Relaxed structures from a DFT study of La in place of Hf paired with a vacancy of O at the 180° domain wall on (100) in polar orthorhombic (Pca21) Hf0.5Zr0.5O2

They can include metastable forms and reference structures, such as a clean host or a free molecule. Learned potentials proposed many of the starting structures, and made any amorphous part.

The defect with the wall at one place (Hf31LaO127Zr32, charge +1), relaxed in r2SCAN+rVV10:
191
Lattice="5.0629 5.039 0 -5.0629 5.039 0 0.1845 -0.3159 42.0486" pbc="T T T"
O -1.285 3.879 0.122
O 3.778 3.879 0.122
O -3.852 6.135 0.448
O 1.211 6.136 0.448
Hf -0.179 2.453 1.154
Hf -0.179 7.492 1.154
Zr -2.667 4.813 1.455
Zr 2.396 4.813 1.455
O -0.999 5.895 2.116
O 4.064 5.895 2.116
O 1.125 3.429 2.47
O 1.125 8.468 2.47
O -1.397 3.464 2.727
O -1.398 8.503 2.726
O -3.464 5.827 3.185
O 1.598 5.827 3.185
Hf -0.144 4.805 3.768
Hf -0.144 9.844 3.768
Zr 2.413 2.43 4.081
Zr 2.413 7.469 4.081
O -0.851 1.433 4.682
O -0.851 6.471 4.681
O 1.157 3.819 5.111
O 1.157 8.858 5.111
O -1.361 3.815 5.335
O 3.702 3.815 5.335
O -3.365 6.499 5.853
O 1.698 6.499 5.853
Hf -0.098 2.467 6.387
Hf -0.098 7.506 6.387
Zr -2.615 4.816 6.708
Zr 2.448 4.816 6.707
O -0.789 0.779 7.28
O -0.789 5.817 7.279
O 1.191 3.441 7.752
O 1.191 8.48 7.753
O -1.323 3.444 7.953
O -1.324 8.483 7.951
O -3.311 5.794 8.493
O 1.752 5.795 8.493
Hf -0.062 4.807 9.003
Hf -0.062 9.846 9.003
Zr 2.479 2.456 9.329
Zr 2.48 7.495 9.33
O -0.746 1.46 9.897
O -0.746 6.5 9.895
O -3.841 3.837 10.384
O 1.222 3.836 10.382
O -1.293 3.833 10.573
O 3.77 3.835 10.569
O -3.274 6.526 11.122
O 1.789 6.528 11.122
Hf -0.029 2.475 11.622
Hf -0.029 7.514 11.62
Zr -2.552 4.822 11.948
Zr 2.51 4.823 11.946
O -0.716 0.786 12.523
O -0.714 5.821 12.515
O 1.252 3.449 13.004
O 1.252 8.485 13.012
O -1.26 3.453 13.202
O -1.262 8.489 13.188
O -3.244 5.797 13.743
O 1.819 5.798 13.744
Hf 0.002 4.819 14.24
Hf 0.001 9.851 14.24
Zr 2.539 2.465 14.559
Zr 2.537 7.506 14.57
O -0.692 6.508 15.137
O -0.688 1.459 15.158
O -3.779 3.85 15.641
O 1.279 3.837 15.619
O -1.234 3.83 15.839
O 3.833 3.849 15.809
O -3.226 6.525 16.36
O 1.838 6.536 16.353
Hf 0.036 2.48 16.859
Hf 0.027 7.518 16.859
Zr -2.49 4.835 17.197
Zr 2.56 4.836 17.168
O -0.657 5.818 17.741
O -0.712 0.837 17.822
O 1.31 3.48 18.22
O 1.314 8.492 18.28
O -1.212 8.464 18.413
O -1.184 3.477 18.518
O -3.278 5.854 18.944
O 1.862 5.838 18.955
Hf 0.092 4.843 19.486
Hf 0.043 9.863 19.457
Zr 2.526 2.471 19.778
Zr -2.435 2.493 19.852
O -0.907 6.308 20.383
O -0.568 1.421 20.603
O 1.238 3.759 20.877
O 3.798 3.919 20.913
O -3.651 3.973 20.873
O -1.19 3.769 21.28
O 1.81 6.402 21.415
O -3.073 6.663 21.804
La 0.006 7.486 22.194
Hf 0.094 2.432 22.323
Zr 2.634 4.832 22.281
Zr -2.41 4.846 22.461
O 3.61 6.308 23.246
O 1.284 4.075 23.618
O -0.999 6.005 23.629
O -3.607 3.671 23.722
O 3.834 3.712 23.842
O -1.096 3.535 23.859
O 1.046 1.286 24.122
Zr 2.632 2.402 24.89
Zr -2.29 2.408 24.982
Hf 0.143 9.78 25.132
Hf -0.065 4.745 25.165
O 3.45 5.736 25.73
O -1.776 5.761 25.861
O 1.357 3.382 26.219
O 1.398 8.455 26.244
O -1.129 3.43 26.44
O -1.127 8.423 26.423
O 0.927 5.93 26.564
O 0.8 0.727 26.88
Zr 2.681 4.752 27.458
Zr -2.452 4.8 27.566
Hf 0.152 2.396 27.825
Hf 0.155 7.46 27.79
O -1.621 6.466 28.341
O 3.386 6.471 28.287
O 1.396 3.78 28.823
O -3.689 3.75 28.879
O -1.122 3.762 29.049
O 3.95 3.794 29.019
O 0.896 6.373 29.422
O 0.909 1.369 29.489
Zr -2.373 2.386 30.109
Zr 2.713 2.417 30.111
Hf 0.167 4.746 30.429
Hf 0.172 9.786 30.443
O -1.631 5.749 30.925
O 3.433 5.738 30.917
O 1.43 3.39 31.459
O 1.43 8.419 31.468
O -1.083 3.391 31.661
O -1.08 8.431 31.655
O 0.897 0.731 32.131
O 0.906 5.784 32.107
Zr -2.335 4.767 32.73
Zr 2.724 4.77 32.73
Hf 0.202 2.415 33.052
Hf 0.205 7.454 33.057
O -1.603 6.465 33.545
O 3.456 6.466 33.542
O -3.599 3.782 34.087
O 1.462 3.783 34.081
O -1.051 3.778 34.288
O 4.012 3.779 34.285
O 0.934 1.403 34.749
O 0.938 6.436 34.743
Zr -2.307 2.41 35.354
Zr 2.755 2.409 35.353
Hf -4.826 4.76 35.67
Hf 0.236 4.759 35.671
O -1.556 5.765 36.181
O 3.506 5.764 36.181
O 1.498 3.407 36.702
O 1.498 8.445 36.703
O -1.018 3.41 36.929
O -1.018 8.449 36.928
O 0.994 0.758 37.347
O 0.994 5.798 37.346
Zr -2.275 4.795 37.981
Zr 2.788 4.795 37.98
Hf 0.282 2.417 38.29
Hf 0.282 7.456 38.289
O -1.459 1.399 38.846
O -1.458 6.438 38.846
O -3.527 3.761 39.313
O 1.536 3.761 39.312
O -0.986 3.793 39.571
O 4.077 3.793 39.57
O 1.145 1.322 39.909
O 1.145 6.361 39.909
Zr -2.26 2.412 40.605
Zr 2.803 2.412 40.605
Hf -4.743 4.773 40.904
Hf 0.32 4.773 40.903
O -1.062 1.096 41.579
O -1.062 6.135 41.579
O 1.426 3.346 41.918
O 1.426 8.385 41.918

The defect with the wall at one place (Hf31LaO127Zr32, charge +1), relaxed in r2SCAN+rVV10:
191
Lattice="5.0629 5.039 0 -5.0629 5.039 0 0.1845 -0.3159 42.0486" pbc="T T T"
O -1.303 3.845 0.12
O 3.76 3.846 0.12
O -3.869 6.098 0.446
O 1.194 6.099 0.446
Hf -0.2 2.412 1.154
Hf -0.2 7.451 1.154
Zr -2.686 4.769 1.458
Zr 2.376 4.769 1.458
O -1.015 5.848 2.115
O 4.048 5.848 2.115
O 1.111 3.376 2.467
O 1.111 8.415 2.467
O -1.414 3.415 2.725
O -1.415 8.454 2.725
O -3.481 5.772 3.186
O 1.582 5.772 3.186
Hf -0.155 4.745 3.772
Hf -0.155 9.784 3.772
Zr 2.405 2.37 4.085
Zr 2.405 7.409 4.085
O -0.862 1.37 4.682
O -0.862 6.409 4.682
O 1.148 3.754 5.11
O 1.148 8.793 5.11
O -1.367 3.749 5.337
O 3.695 3.749 5.337
O -3.371 6.431 5.853
O 1.692 6.431 5.853
Hf -0.104 2.395 6.391
Hf -0.104 7.434 6.391
Zr -2.619 4.746 6.713
Zr 2.443 4.746 6.713
O -0.79 5.742 7.281
O 4.272 5.742 7.282
O 1.19 3.364 7.753
O 1.19 8.402 7.753
O -1.326 3.367 7.955
O -1.327 8.406 7.954
O -3.313 5.715 8.496
O 1.75 5.715 8.496
Hf -0.06 4.721 9.009
Hf -0.06 9.76 9.009
Zr 2.483 2.373 9.336
Zr 2.484 7.411 9.336
O -0.743 1.374 9.9
O -0.744 6.413 9.898
O 1.225 3.747 10.386
O 1.226 8.786 10.387
O -1.287 3.742 10.577
O 3.775 3.744 10.574
O -3.266 6.434 11.127
O 1.798 6.434 11.127
Hf -0.023 2.378 11.629
Hf -0.023 7.417 11.627
Zr -2.544 4.728 11.957
Zr 2.518 4.728 11.955
O -0.703 0.683 12.525
O -0.697 5.717 12.518
O 1.262 3.346 13.012
O 1.263 8.382 13.014
O -1.252 3.349 13.204
O -1.253 8.385 13.192
O -3.228 5.691 13.752
O 1.835 5.69 13.759
Hf 0.015 4.707 14.249
Hf 0.016 9.739 14.246
Zr -2.508 7.399 14.571
Zr 2.556 7.397 14.577
O -0.668 6.404 15.137
O -0.661 1.355 15.151
O -3.766 3.728 15.641
O 1.295 3.728 15.634
O -1.216 3.713 15.834
O 3.842 3.743 15.815
O -3.199 6.412 16.372
O 1.884 6.425 16.391
Hf 0.054 2.356 16.859
Hf 0.05 7.394 16.872
Zr -2.469 4.706 17.201
Zr 2.588 4.718 17.192
O -0.588 5.66 17.727
O -0.666 0.69 17.798
O 1.329 3.353 18.24
O 1.335 8.367 18.273
O -1.188 8.339 18.393
O -1.186 3.333 18.509
O -3.193 5.701 18.957
O 1.918 5.693 19.099
Hf 0.093 4.67 19.501
Hf 0.09 9.729 19.458
Zr 2.576 2.354 19.764
Zr -2.36 2.348 19.899
O -0.761 6.25 20.314
O -0.473 1.389 20.46
O 1.317 3.68 20.91
O -3.627 3.793 20.874
O 3.845 3.785 20.89
O -1.132 3.677 21.291
O -2.999 6.504 21.712
O 2.142 6.425 21.821
La 0.03 7.298 22.205
Hf 0.17 2.273 22.29
Zr 2.711 4.627 22.336
Zr -2.462 4.703 22.467
O 4.425 5.551 22.983
O -0.884 5.604 23.473
O 1.288 3.853 23.649
O 1.415 8.572 23.773
O -1.109 3.051 23.943
O -1.261 8.412 23.895
O 1.353 1.114 24.089
Hf 5.086 4.809 24.913
Zr 2.514 2.394 25.06
Hf -0.158 4.585 25.082
Zr 2.486 7.448 25.212
O 3.297 5.657 25.49
O -1.674 5.77 25.866
O 1.241 3.471 26.281
O 1.245 8.611 26.309
O 0.948 6.063 26.404
O -1.278 3.428 26.488
O -1.229 8.495 26.489
O 0.782 0.901 26.722
Zr 2.598 4.794 27.442
Zr -2.563 4.889 27.551
Hf 0.088 2.445 27.834
Hf 0.08 7.503 27.766
O 3.337 6.494 28.222
O -1.684 6.512 28.337
O 1.353 3.81 28.831
O -3.744 3.77 28.873
O 3.899 3.821 29.04
O -1.183 3.792 29.059
O 0.877 1.36 29.431
O 0.856 6.378 29.368
Zr -2.434 2.414 30.092
Zr 2.67 2.449 30.112
Hf 0.117 4.772 30.422
Hf 0.126 9.804 30.436
O -1.666 5.784 30.923
O 3.393 5.774 30.897
O 1.378 3.408 31.45
O 1.384 8.433 31.457
O -1.13 3.416 31.66
O -1.126 8.461 31.661
O 0.865 0.757 32.11
O 0.873 5.81 32.087
Zr -2.377 4.784 32.725
Zr 2.678 4.791 32.725
Hf 0.16 2.432 33.046
Hf 0.164 7.469 33.056
O -1.634 6.471 33.543
O 3.423 6.474 33.535
O -3.637 3.791 34.079
O 1.425 3.793 34.072
O -1.089 3.784 34.286
O 3.973 3.785 34.285
O 0.9 1.407 34.737
O 0.906 6.438 34.731
Zr -2.34 2.412 35.353
Zr 2.721 2.41 35.351
Hf -4.859 4.764 35.667
Hf 0.203 4.762 35.668
O -1.586 5.767 36.178
O 3.476 5.766 36.176
O 1.465 3.406 36.695
O 1.465 8.444 36.696
O -1.048 3.408 36.928
O -1.048 8.447 36.927
O 0.97 0.755 37.337
O 0.97 5.796 37.336
Zr -2.306 4.787 37.982
Zr 2.757 4.787 37.981
Hf 0.255 2.408 38.288
Hf 0.255 7.447 38.288
O -1.48 1.385 38.84
O -1.48 6.424 38.84
O -3.549 3.741 39.31
O 1.514 3.741 39.309
O -1.01 3.777 39.57
O 4.053 3.777 39.569
O 1.125 1.298 39.901
O 1.125 6.337 39.901
Zr -2.279 2.388 40.605
Zr 2.784 2.388 40.605
Hf -4.76 4.746 40.905
Hf 0.303 4.746 40.905
O -1.082 1.066 41.573
O -1.082 6.105 41.573
O 1.406 3.311 41.916
O 1.406 8.35 41.916

The defect with the wall at one place (Hf31LaO127Zr32, charge +1), relaxed in r2SCAN+rVV10:
191
Lattice="5.0629 5.039 0 -5.0629 5.039 0 0.1845 -0.3159 42.0486" pbc="T T T"
O -1.332 3.927 0.116
O 3.73 3.927 0.116
O -3.896 6.185 0.435
O 1.167 6.184 0.435
Hf -0.223 2.5 1.151
Hf -0.223 7.539 1.151
Zr -2.71 4.86 1.452
Zr 2.353 4.86 1.452
O -1.039 5.939 2.112
O 4.024 5.939 2.112
O 1.089 3.468 2.459
O 1.089 8.507 2.459
O -1.435 3.507 2.724
O -1.435 8.546 2.724
O -3.503 5.867 3.18
O 1.56 5.867 3.18
Hf -0.174 4.836 3.77
Hf 4.889 4.836 3.77
Zr 2.388 2.461 4.083
Zr 2.388 7.499 4.083
O -0.88 1.461 4.683
O -0.88 6.5 4.683
O 1.132 3.846 5.105
O 1.132 8.885 5.106
O -1.383 3.841 5.339
O 3.68 3.841 5.339
O -3.387 6.522 5.852
O 1.676 6.522 5.852
Hf -0.116 2.491 6.393
Hf -0.117 7.53 6.393
Zr -2.63 4.843 6.716
Zr 2.433 4.843 6.715
O -0.803 0.801 7.286
O -0.803 5.839 7.286
O 1.18 3.462 7.752
O 1.18 8.5 7.753
O -1.335 3.465 7.96
O -1.336 8.504 7.959
O -3.323 5.814 8.498
O 1.74 5.814 8.499
Hf -0.068 4.819 9.015
Hf -0.068 9.858 9.014
Zr 2.477 2.469 9.342
Zr 2.478 7.508 9.343
O -0.75 1.471 9.907
O -0.75 6.511 9.906
O -3.841 3.846 10.39
O 1.221 3.845 10.388
O -1.291 3.841 10.585
O 3.771 3.842 10.583
O -3.271 6.532 11.133
O 1.792 6.533 11.133
Hf -0.024 2.481 11.638
Hf -0.025 7.519 11.636
Zr -2.545 4.83 11.966
Zr 2.518 4.83 11.965
O -0.704 0.787 12.536
O -0.702 5.822 12.53
O 1.264 3.451 13.015
O 1.264 8.486 13.023
O -1.251 3.453 13.216
O -1.251 8.491 13.205
O -3.229 5.797 13.761
O 1.835 5.798 13.766
Hf 0.019 4.811 14.261
Hf 0.018 9.844 14.259
Zr -2.504 2.462 14.591
Zr 2.561 2.461 14.584
O -0.665 1.455 15.169
O -0.661 6.509 15.152
O 1.304 3.832 15.635
O -3.76 3.835 15.655
O -1.21 3.822 15.848
O 3.852 3.843 15.833
O -3.193 6.512 16.384
O 1.882 6.531 16.402
Hf 0.064 2.468 16.876
Hf 0.057 7.505 16.889
Zr -2.465 4.811 17.218
Zr 2.606 4.832 17.207
O -0.646 0.806 17.828
O -0.605 5.784 17.752
O 1.349 3.464 18.23
O 1.346 8.474 18.3
O -1.168 8.467 18.425
O -1.168 3.431 18.52
O -3.19 5.805 18.985
O 1.939 5.802 19.091
Hf 0.109 4.776 19.506
Hf 0.093 9.846 19.499
Zr 2.615 2.445 19.778
Zr -2.389 2.469 19.909
O -0.696 6.383 20.35
O -0.518 1.448 20.574
O 1.346 3.753 20.851
O -3.647 3.903 20.916
O 3.885 3.871 20.962
O -1.103 3.846 21.246
O -2.988 6.587 21.703
O 2.076 6.583 21.76
Hf 0.22 2.447 22.321
Zr 2.727 4.81 22.308
La -0.002 7.37 22.301
Zr -2.444 4.776 22.463
O -0.909 0.875 23.277
O 1.148 4.187 23.393
O -1.13 3.372 23.812
O -3.663 3.739 23.783
O -1.192 5.931 23.782
O 3.723 3.593 23.938
O 1.292 1.407 24.062
Hf 0.04 -0.046 24.917
Hf 0.001 4.745 25.029
Zr -2.431 2.532 25.162
Zr -2.314 7.312 25.167
O 1.636 5.867 25.66
O -0.949 1.36 25.972
O 1.225 3.457 26.195
O -0.848 6.292 26.242
O -1.276 3.782 26.419
O 1.247 8.485 26.369
O 3.802 3.826 26.462
O -3.689 6.024 26.588
Zr 2.462 4.919 27.452
Hf 0.044 2.36 27.611
Zr -2.49 4.862 27.672
Hf -0.11 7.65 27.779
O 3.257 6.58 28.266
O -1.779 6.585 28.45
O 1.316 3.815 28.753
O -3.764 3.848 28.916
O 3.853 3.878 29.044
O -1.162 3.783 29.051
O 0.832 6.367 29.16
O 0.763 1.393 29.327
Zr -2.457 2.469 30.086
Zr 2.561 2.499 30.118
Hf 0.075 4.837 30.361
Hf 5.144 4.839 30.432
O -1.706 5.831 30.907
O 3.344 5.827 30.894
O 1.298 3.507 31.428
O 1.325 8.504 31.453
O -1.186 3.475 31.642
O 3.867 3.485 31.655
O 0.84 5.918 32.008
O 0.854 0.87 32.054
Zr -2.417 4.847 32.705
Zr 2.618 4.868 32.708
Hf 0.108 2.508 33.032
Hf 0.113 7.544 33.033
O -1.672 6.531 33.531
O 3.387 6.538 33.522
O 1.371 3.863 34.049
O -3.689 3.866 34.061
O -1.138 3.853 34.274
O 3.922 3.855 34.275
O 0.859 1.474 34.711
O 0.875 6.496 34.693
Zr -2.388 2.482 35.339
Zr 2.674 2.479 35.334
Hf 0.158 -0.203 35.651
Hf 0.158 4.836 35.655
O -1.622 5.846 36.167
O 3.437 5.846 36.165
O 1.422 3.482 36.677
O 1.422 8.518 36.679
O -1.091 3.485 36.918
O -1.091 8.524 36.919
O 0.933 0.834 37.319
O 0.933 5.876 37.315
Zr -2.347 4.865 37.971
Zr 2.717 4.864 37.97
Hf 0.216 2.483 38.276
Hf 0.215 7.524 38.277
O -1.514 1.457 38.832
O -1.514 6.496 38.833
O -3.587 3.816 39.297
O 1.476 3.816 39.295
O -1.047 3.852 39.563
O 4.016 3.852 39.564
O 1.092 1.374 39.887
O 1.092 6.412 39.886
Zr -2.314 2.464 40.599
Zr 2.749 2.464 40.599
Hf 0.268 -0.213 40.896
Hf 0.268 4.826 40.896
O -1.111 1.149 41.568
O -1.111 6.188 41.567
O 1.376 3.397 41.905
O 1.376 8.436 41.905
